Relaxed structures: P63/mmc Sr(0001) on Pm-3m ScAl3(111)

7 cells of Sr(0001) on 4 of ScAl3(111), with [1-540] along [10-1]; the film is strained by +2.0% and +2.0% in the plane and −0.8% along its normal. The learned potential PET-MAD placed the film on the substrate, for up to three pairs of terminations. DFT then relaxed up to 6 Å on each side of the interface, with the rest of the substrate held and the rest of the film rigid, and the same atoms of each slab alone.

The interface (Al60Sc20Sr28), relaxed in r2SCAN+rVV10:
108
Lattice="11.5384 0 0 -5.7692 9.9926 0 0 0 36" pbc="T T F"
Al 1.458 0.847 6.534
Al 4.307 0.847 6.536
Al 7.228 0.847 6.534
Al 10.076 0.847 6.536
Al 2.882 3.308 6.535
Al 8.652 3.308 6.535
Al -1.426 5.844 6.534
Al 1.422 5.843 6.536
Al 4.343 5.844 6.534
Al 7.191 5.843 6.536
Al -0.002 8.304 6.535
Al 5.767 8.304 6.535
Sc -0.005 3.335 6.621
Sc 5.764 3.335 6.621
Sc -2.889 8.331 6.621
Sc 2.88 8.331 6.621
Al 2.882 0.013 8.934
Al 8.651 0.013 8.934
Al 1.451 2.494 8.936
Al 4.314 2.494 8.936
Al 7.22 2.494 8.936
Al 10.083 2.494 8.936
Al -0.003 5.01 8.934
Al 5.766 5.01 8.934
Al -1.434 7.49 8.936
Al 1.429 7.49 8.936
Al 4.335 7.49 8.936
Al 7.199 7.49 8.936
Sc 5.766 0.001 8.998
Sc 11.536 0.001 8.998
Sc 2.882 4.997 8.998
Sc 8.651 4.997 8.998
Al 0 1.665 11.315
Sc 2.885 1.665 11.315
Al 5.769 1.665 11.315
Sc 8.654 1.665 11.315
Al -1.442 4.164 11.315
Al 1.442 4.164 11.315
Al 4.327 4.164 11.315
Al 7.211 4.164 11.315
Al -2.885 6.662 11.315
Sc 0 6.662 11.315
Al 2.885 6.662 11.315
Sc 5.769 6.662 11.315
Al -4.327 9.16 11.315
Al -1.442 9.16 11.315
Al 1.442 9.16 11.315
Al 4.327 9.16 11.315
Sc 0.004 3.317 13.644
Sc 5.784 3.336 13.648
Sc 2.874 8.333 13.645
Al 1.465 0.848 13.718
Al 4.325 0.831 13.667
Al 7.227 0.842 13.698
Al 10.085 0.836 13.698
Al 2.882 3.329 13.673
Al 8.658 3.315 13.696
Al -1.442 5.832 13.666
Al 1.453 5.831 13.669
Al 4.328 5.821 13.668
Al 7.19 5.838 13.718
Sc -2.883 8.327 13.723
Al 0.003 8.299 13.716
Al 5.774 8.326 13.665
Al 4.322 2.498 15.92
Al 0.015 5.007 15.912
Al 4.329 7.483 15.913
Sc 5.751 0.003 15.988
Sc -2.871 5.011 15.991
Sc 2.886 4.991 16.031
Sc -5.758 9.971 15.994
Al 8.678 0.012 16.14
Al 2.883 0.094 16.142
Al 7.213 2.474 16.146
Al 10.076 2.502 16.123
Al 7.133 7.434 16.142
Al 1.402 2.528 16.235
Al 5.766 4.953 16.219
Al -1.356 7.452 16.161
Al 1.487 7.504 16.22
Sr 3.62 2.497 18.974
Sr 0.317 5.578 18.971
Sr 4.628 6.918 18.975
Sr -2.91 8.332 18.999
Sr -0.469 1.296 19.106
Sr 7.707 3.995 19.113
Sr 1.29 9.711 19.114
Sr 4.502 0.232 22.578
Sr 8.615 1.67 22.639
Sr 1.195 3.116 22.58
Sr 5.306 4.517 22.583
Sr -2.108 5.954 22.572
Sr 2.038 7.372 22.58
Sr 6.148 8.819 22.576
Sr -0.44 1.204 26.097
Sr 3.681 2.631 26.097
Sr 7.802 4.059 26.097
Sr 0.384 5.486 26.097
Sr 4.505 6.914 26.097
Sr -2.913 8.341 26.097
Sr 1.208 9.769 26.097
Sr 4.51 0.248 29.522
Sr 8.631 1.675 29.522
Sr 1.213 3.103 29.522
Sr 5.334 4.53 29.522
Sr -2.083 5.958 29.522
Sr 2.038 7.385 29.522
Sr 6.158 8.813 29.522

The strained slab of P63/mmc Sr(0001) alone (Sr28), relaxed in r2SCAN+rVV10:
28
Lattice="11.5384 0 0 -5.7692 9.9926 0 0 0 24" pbc="T T F"
Sr -0.456 1.198 6.833
Sr 3.665 2.626 6.833
Sr 7.785 4.053 6.833
Sr 0.368 5.481 6.833
Sr 4.489 6.908 6.833
Sr -2.929 8.336 6.833
Sr 1.192 9.763 6.833
Sr 4.482 0.231 10.257
Sr 8.603 1.659 10.257
Sr 1.185 3.086 10.257
Sr 5.306 4.514 10.257
Sr -2.111 5.941 10.257
Sr 2.01 7.369 10.257
Sr 6.131 8.796 10.257
Sr -0.463 1.199 13.743
Sr 3.658 2.626 13.743
Sr 7.779 4.054 13.743
Sr 0.361 5.481 13.743
Sr 4.482 6.909 13.743
Sr -2.935 8.336 13.743
Sr 1.186 9.764 13.743
Sr 4.488 0.243 17.167
Sr 8.608 1.67 17.167
Sr 1.191 3.098 17.167
Sr 5.312 4.525 17.167
Sr -2.106 5.953 17.167
Sr 2.015 7.38 17.167
Sr 6.136 8.808 17.167
